Relaxed surfaces of Ba4IrO6 (R-3c)

Miller indices refer to the conventional cell with roughly a = 10.3 Å, c = 12.7 Å. A slab's termination, or an adsorbate's site, needn't be the most stable one. Unless it was free, the lattice is the bulk crystal's, which may come from another functional.

A (11-20) slab with H added as an adsorbate (Ba16HIr4O24, net moment 1 μB), relaxed in r2SCAN with the first 15 atoms held:
45
Lattice="7.306 0 0 0.0117 10.3044 0 0 0 24.6128" pbc="T T F"
Ba 6.212 5.836 6.848
O 6.79 1.029 6.888
O 4.158 4.128 6.887
Ba 4.751 9.62 6.851
Ba 1.817 2.573 7.205
O 4.169 6.962 7.611
O 6.796 8.494 7.609
O 2.163 0.036 7.858
O 1.486 5.116 7.857
Ba 1.829 7.726 8.17
Ba 5.47 2.576 8.46
Ir 3.573 5.157 8.5
Ir 0.084 10.3 8.499
O 5.361 0.053 9.193
O 5.595 5.096 9.191
O 0.459 1.732 9.503
O 3.16 3.401 9.46
Ba 5.49 7.724 10.001
O 3.006 6.25 10.135
O 0.644 9.201 10.145
Ba 2.827 0.631 10.418
Ba 0.839 4.488 10.386
Ba 6.446 0.644 11.708
Ba 4.478 4.486 11.698
O 6.711 6.232 11.949
O 4.321 9.157 11.912
Ba 1.873 7.728 12.105
O 4.146 1.799 12.652
O 6.843 3.386 12.654
O 1.956 5.066 12.928
O 1.669 0.02 12.967
Ir 7.262 5.158 13.598
Ir 3.682 10.275 13.616
Ba 1.87 2.532 13.719
Ba 5.514 7.706 13.829
O 5.144 5.178 14.225
O 0.528 6.957 14.488
O 5.687 0.017 14.552
O 3.195 8.385 14.568
Ba 5.489 2.782 14.886
O 0.509 4.138 15.23
Ba 2.576 5.844 15.262
H 5.197 0.056 15.392
O 3.189 1.029 15.359
Ba 1.33 9.585 15.422

A (11-20) slab with H added as an adsorbate (Ba16HIr4O24, net moment 1 μB), relaxed in r2SCAN with the first 15 atoms held:
45
Lattice="7.306 0 0 0.0117 10.3044 0 0 0 24.6128" pbc="T T F"
Ba 6.212 5.836 6.848
O 6.79 1.029 6.888
O 4.158 4.128 6.887
Ba 4.751 9.62 6.851
Ba 1.817 2.573 7.205
O 4.169 6.962 7.611
O 6.796 8.494 7.609
O 2.163 0.036 7.858
O 1.486 5.116 7.857
Ba 1.829 7.726 8.17
Ba 5.47 2.576 8.46
Ir 3.573 5.157 8.5
Ir 0.084 10.3 8.499
O 5.361 0.053 9.193
O 5.595 5.096 9.191
O 0.471 1.743 9.476
O 3.161 3.409 9.467
Ba 5.473 7.733 10.008
O 3.005 6.256 10.14
O 0.644 9.193 10.138
Ba 2.806 0.658 10.421
Ba 0.836 4.491 10.377
Ba 6.425 0.642 11.737
Ba 4.487 4.482 11.714
O 4.256 9.19 11.939
O 6.677 6.227 11.971
Ba 1.834 7.735 12.076
O 4.137 1.833 12.661
O 6.899 3.38 12.652
O 1.939 5.083 12.935
O 1.652 0.069 12.957
Ir 7.242 5.158 13.614
Ir 3.718 10.276 13.625
Ba 1.881 2.556 13.729
Ba 5.403 7.705 13.86
O 5.137 5.113 14.241
O 5.762 10.289 14.313
O 0.458 6.987 14.503
O 3.11 8.451 14.592
Ba 5.57 2.653 14.839
O 0.528 4.134 15.24
Ba 0.946 9.501 15.189
Ba 2.549 5.884 15.263
O 3.194 0.992 15.475
H 3.723 0.428 16.049
